Relaxed structures from a DFT study of these cases:
- interstitial I in Rh (Fm-3m)
- a neutral Rh vacancy in Rh (Fm-3m)
- I trapped at a vacancy in Rh (Fm-3m)
- I migration by the interstitial mechanism in Rh (Fm-3m); on the way I takes a site of Rh and pushes that atom out

They can include metastable forms, forms that only their symmetry keeps from distorting, and reference structures, such as a clean host or a free molecule. Many lattices were held, and may come from another functional. Learned potentials proposed many of the starting structures, and made any amorphous part.

A supercell (1 I and 108 Rh atoms), relaxed in r2SCAN:
109
Lattice="0 -11.4166 0 -11.4166 0 0 0 0 -11.4166" pbc="T T T"
Rh -11.405 -11.405 -11.4
Rh -7.623 -11.405 -11.399
Rh -11.405 -7.623 -11.399
Rh -7.622 -7.622 -11.399
Rh -7.178 -9.513 -9.531
Rh -3.805 -9.513 -9.518
Rh -0.438 -9.513 -9.532
Rh -5.652 -7.54 -9.523
Rh -1.959 -7.539 -9.524
Rh -9.513 -7.179 -9.532
Rh -7.54 -5.652 -9.524
Rh -3.805 -5.69 -9.515
Rh -0.069 -5.651 -9.523
Rh -9.513 -3.805 -9.518
Rh -5.69 -3.806 -9.515
Rh -1.92 -3.805 -9.514
Rh -7.538 -1.959 -9.524
Rh -0.072 -1.96 -9.524
Rh -3.805 -1.92 -9.514
Rh -9.513 -0.439 -9.532
Rh -5.651 -0.07 -9.524
Rh -1.959 -0.071 -9.524
Rh -9.517 -9.52 -9.427
Rh -7.567 -7.566 -7.655
Rh -0.044 -7.567 -7.657
Rh -7.567 -0.044 -7.657
Rh -0.045 -0.045 -7.656
Rh -5.653 -9.514 -7.559
Rh -1.958 -9.514 -7.558
Rh -3.805 -7.592 -7.591
Rh -9.514 -5.654 -7.56
Rh -5.679 -5.679 -7.596
Rh -1.931 -5.679 -7.596
Rh -7.592 -3.805 -7.591
Rh -3.805 -3.805 -7.604
Rh -0.019 -3.805 -7.591
Rh -9.514 -1.958 -7.558
Rh -5.679 -1.931 -7.596
Rh -1.931 -1.931 -7.597
Rh -3.805 -0.02 -7.591
I -9.513 -9.512 -7.052
Rh -3.806 -9.514 -5.697
Rh -5.688 -7.591 -5.689
Rh -1.923 -7.592 -5.689
Rh -7.591 -5.687 -5.689
Rh -3.805 -5.702 -5.696
Rh -0.02 -5.688 -5.689
Rh -9.514 -3.806 -5.697
Rh -5.701 -3.806 -5.696
Rh -1.91 -3.806 -5.696
Rh -7.591 -1.923 -5.689
Rh -3.805 -1.91 -5.696
Rh -0.02 -1.923 -5.689
Rh -5.688 -0.02 -5.689
Rh -1.923 -0.02 -5.689
Rh -7.481 -9.514 -5.622
Rh -0.128 -9.514 -5.621
Rh -9.513 -7.481 -5.622
Rh -9.514 -0.128 -5.622
Rh -9.513 -9.513 -3.781
Rh -5.671 -9.514 -3.773
Rh -1.939 -9.514 -3.774
Rh -7.582 -7.583 -3.79
Rh -3.805 -7.608 -3.799
Rh -0.029 -7.582 -3.79
Rh -9.514 -5.671 -3.773
Rh -5.698 -5.699 -3.801
Rh -1.913 -5.698 -3.801
Rh -7.608 -3.805 -3.799
Rh -3.805 -3.805 -3.801
Rh -0.004 -3.806 -3.799
Rh -9.513 -1.939 -3.774
Rh -5.698 -1.913 -3.801
Rh -1.913 -1.913 -3.801
Rh -7.583 -0.029 -3.79
Rh -3.806 -0.004 -3.799
Rh -0.029 -0.029 -3.79
Rh -7.56 -9.514 -1.943
Rh -3.805 -9.514 -1.907
Rh -0.05 -9.514 -1.943
Rh -9.514 -7.559 -1.943
Rh -5.698 -7.594 -1.912
Rh -1.914 -7.594 -1.912
Rh -7.593 -5.698 -1.912
Rh -3.805 -5.7 -1.904
Rh -0.018 -5.698 -1.912
Rh -9.514 -3.806 -1.907
Rh -5.7 -3.806 -1.904
Rh -1.911 -3.806 -1.905
Rh -7.594 -1.914 -1.912
Rh -3.806 -1.911 -1.905
Rh -0.018 -1.913 -1.912
Rh -9.513 -0.05 -1.943
Rh -5.698 -0.018 -1.912
Rh -1.913 -0.018 -1.912
Rh -9.513 -9.512 -0.365
Rh -5.655 -9.513 -0.082
Rh -1.955 -9.514 -0.085
Rh -9.513 -5.655 -0.082
Rh -9.514 -1.956 -0.085
Rh -3.805 -7.594 -0.016
Rh -5.693 -5.693 -0.012
Rh -1.918 -5.692 -0.012
Rh -7.594 -3.805 -0.016
Rh -3.805 -3.806 -0.004
Rh -0.017 -3.806 -0.016
Rh -5.692 -1.919 -0.012
Rh -1.919 -1.919 -0.013
Rh -3.806 -0.017 -0.016

A supercell (1 I and 108 Rh atoms), relaxed in r2SCAN:
109
Lattice="0 -11.4166 0 -11.4166 0 0 0 0 -11.4166" pbc="T T T"
I -9.515 -9.519 -9.519
Rh -7.164 -9.513 -9.513
Rh -3.805 -9.514 -9.513
Rh -0.45 -9.513 -9.513
Rh -5.645 -7.525 -9.513
Rh -1.965 -7.525 -9.513
Rh -9.513 -7.166 -9.513
Rh -3.805 -5.684 -9.514
Rh -7.526 -5.645 -9.513
Rh -0.084 -5.646 -9.513
Rh -9.514 -3.805 -9.513
Rh -5.684 -3.806 -9.514
Rh -1.926 -3.805 -9.513
Rh -7.524 -1.966 -9.513
Rh -0.086 -1.966 -9.514
Rh -3.805 -1.927 -9.513
Rh -9.513 -0.453 -9.513
Rh -5.645 -0.085 -9.513
Rh -1.966 -0.085 -9.514
Rh -7.6 -7.601 -7.6
Rh -3.805 -7.595 -7.595
Rh -0.01 -7.601 -7.6
Rh -5.694 -5.695 -7.594
Rh -1.916 -5.695 -7.595
Rh -7.594 -3.805 -7.595
Rh -3.805 -3.806 -7.608
Rh -0.016 -3.806 -7.595
Rh -5.694 -1.916 -7.595
Rh -1.916 -1.916 -7.595
Rh -7.6 -0.011 -7.601
Rh -3.805 -0.017 -7.595
Rh -0.01 -0.01 -7.601
Rh -5.645 -9.513 -7.524
Rh -1.965 -9.514 -7.525
Rh -9.513 -5.646 -7.526
Rh -9.513 -1.966 -7.523
Rh -9.513 -9.513 -7.166
Rh -3.805 -9.514 -5.684
Rh -5.694 -7.594 -5.694
Rh -1.916 -7.595 -5.695
Rh -7.594 -5.695 -5.694
Rh -3.805 -5.702 -5.701
Rh -0.016 -5.695 -5.695
Rh -9.514 -3.806 -5.684
Rh -5.701 -3.806 -5.701
Rh -1.909 -3.806 -5.701
Rh -7.595 -1.916 -5.694
Rh -3.806 -1.91 -5.701
Rh -0.016 -1.916 -5.695
Rh -5.695 -0.016 -5.695
Rh -1.916 -0.017 -5.695
Rh -7.526 -9.514 -5.645
Rh -0.083 -9.514 -5.645
Rh -9.513 -7.526 -5.645
Rh -9.513 -0.083 -5.645
Rh -9.513 -9.513 -3.804
Rh -5.684 -9.514 -3.806
Rh -1.926 -9.513 -3.805
Rh -7.594 -7.595 -3.805
Rh -3.805 -7.609 -3.805
Rh -0.016 -7.595 -3.805
Rh -9.514 -5.684 -3.806
Rh -5.701 -5.702 -3.805
Rh -1.909 -5.701 -3.806
Rh -7.608 -3.805 -3.805
Rh -3.806 -3.806 -3.805
Rh -0.002 -3.806 -3.806
Rh -9.513 -1.926 -3.805
Rh -5.701 -1.909 -3.806
Rh -1.91 -1.91 -3.805
Rh -7.595 -0.017 -3.805
Rh -3.806 -0.002 -3.806
Rh -0.016 -0.017 -3.806
Rh -7.524 -9.514 -1.966
Rh -0.086 -9.514 -1.966
Rh -9.513 -7.524 -1.966
Rh -9.514 -0.086 -1.966
Rh -3.805 -9.513 -1.926
Rh -5.695 -7.595 -1.916
Rh -1.916 -7.595 -1.916
Rh -7.595 -5.695 -1.916
Rh -3.806 -5.702 -1.909
Rh -0.017 -5.695 -1.916
Rh -9.513 -3.805 -1.926
Rh -5.701 -3.806 -1.909
Rh -1.91 -3.806 -1.91
Rh -7.595 -1.917 -1.916
Rh -3.805 -1.91 -1.91
Rh -0.017 -1.917 -1.917
Rh -5.695 -0.017 -1.916
Rh -1.916 -0.017 -1.916
Rh -9.513 -9.513 -0.453
Rh -5.645 -9.514 -0.084
Rh -1.966 -9.514 -0.085
Rh -9.513 -5.645 -0.083
Rh -9.514 -1.966 -0.086
Rh -7.601 -7.601 -0.01
Rh -3.805 -7.595 -0.016
Rh -0.01 -7.601 -0.01
Rh -5.695 -5.695 -0.016
Rh -1.916 -5.695 -0.016
Rh -7.595 -3.806 -0.016
Rh -3.806 -3.806 -0.002
Rh -0.016 -3.806 -0.017
Rh -5.695 -1.917 -0.017
Rh -1.916 -1.917 -0.017
Rh -7.601 -0.01 -0.01
Rh -3.805 -0.017 -0.017
Rh -0.009 -0.01 -0.01

A supercell (1 I and 107 Rh atoms), relaxed in r2SCAN:
108
Lattice="0 -11.4166 0 -11.4166 0 0 0 0 -11.4166" pbc="T T T"
Rh -7.602 -9.507 -9.506
Rh -3.814 -9.507 -9.506
Rh 0 -9.471 -9.47
Rh -9.507 -7.604 -9.507
Rh -5.708 -7.61 -9.509
Rh -1.91 -7.603 -9.507
Rh -7.609 -5.709 -9.509
Rh -3.807 -5.709 -9.509
Rh 0 -5.709 -9.513
Rh -9.506 -3.815 -9.507
Rh -5.708 -3.809 -9.509
Rh -1.91 -3.815 -9.507
Rh -7.602 -1.911 -9.507
Rh -3.814 -1.911 -9.507
Rh 0 -1.948 -9.469
Rh -9.469 -0.001 -9.469
Rh -5.708 -0.001 -9.513
Rh -1.948 -0.001 -9.47
Rh -9.506 -9.507 -7.603
Rh -5.708 -9.51 -7.609
Rh -1.91 -9.508 -7.603
Rh -7.607 -7.609 -7.608
Rh -3.809 -7.609 -7.608
Rh 0 -7.594 -7.593
Rh -9.509 -5.709 -7.609
Rh -5.708 -5.709 -7.608
Rh -1.907 -5.709 -7.609
Rh -7.608 -3.81 -7.608
Rh -3.809 -3.809 -7.608
Rh 0 -3.825 -7.593
Rh -9.507 -1.911 -7.602
Rh -5.708 -1.909 -7.609
Rh -1.91 -1.911 -7.603
Rh -7.592 -0.001 -7.592
Rh -3.824 -0.001 -7.593
Rh 0 -0.001 -7.609
Rh -7.609 -9.51 -5.709
Rh -3.807 -9.51 -5.708
Rh 0 -9.514 -5.709
Rh -9.509 -7.61 -5.708
Rh -5.708 -7.609 -5.709
Rh -1.907 -7.61 -5.708
Rh -7.608 -5.709 -5.708
Rh -3.808 -5.709 -5.709
Rh 0 -5.71 -5.708
Rh -9.509 -3.809 -5.708
Rh -5.708 -3.809 -5.709
Rh -1.908 -3.809 -5.709
Rh -7.609 -1.909 -5.708
Rh -3.808 -1.909 -5.709
Rh 0 -1.905 -5.709
Rh -9.513 -0.001 -5.708
Rh -5.708 -0.001 -5.708
Rh -1.903 -0.001 -5.709
Rh -9.506 -9.507 -3.814
Rh -5.708 -9.51 -3.808
Rh -1.91 -9.508 -3.814
Rh -7.608 -7.609 -3.809
Rh -3.809 -7.609 -3.809
Rh 0 -7.594 -3.824
Rh -9.509 -5.709 -3.808
Rh -5.708 -5.709 -3.809
Rh -1.908 -5.709 -3.808
Rh -7.608 -3.809 -3.809
Rh -3.809 -3.81 -3.809
Rh 0 -3.825 -3.824
Rh -9.507 -1.911 -3.814
Rh -5.708 -1.909 -3.808
Rh -1.91 -1.911 -3.814
Rh -7.593 -0.001 -3.824
Rh -3.824 -0.001 -3.824
Rh 0 -0.001 -3.808
Rh -7.602 -9.507 -1.911
Rh -3.814 -9.507 -1.911
Rh 0 -9.471 -1.947
Rh -9.507 -7.604 -1.91
Rh -5.708 -7.61 -1.908
Rh -1.91 -7.603 -1.911
Rh -7.609 -5.709 -1.908
Rh -3.807 -5.709 -1.908
Rh 0 -5.709 -1.904
Rh -9.507 -3.815 -1.91
Rh -5.708 -3.809 -1.908
Rh -1.91 -3.815 -1.91
Rh -7.602 -1.911 -1.91
Rh -3.814 -1.911 -1.91
Rh 0 -1.948 -1.948
Rh -9.469 -0.001 -1.947
Rh -5.708 -0.001 -1.904
Rh -1.948 -0.001 -1.948
Rh -9.469 -9.471 0
Rh -5.708 -9.514 0
Rh -1.947 -9.47 0
Rh -7.593 -7.593 0
Rh -3.824 -7.593 0
Rh 0 -7.61 0
Rh -9.513 -5.709 0
Rh -5.708 -5.709 0
Rh -1.903 -5.709 0
Rh -7.593 -3.825 0
Rh -3.824 -3.825 0
Rh 0 -3.808 0
Rh -9.469 -1.948 0
Rh -5.708 -1.905 0
Rh -1.948 -1.948 0
Rh -7.608 -0.001 0
Rh -3.808 -0.001 0
I -0.001 -0.003 0.001
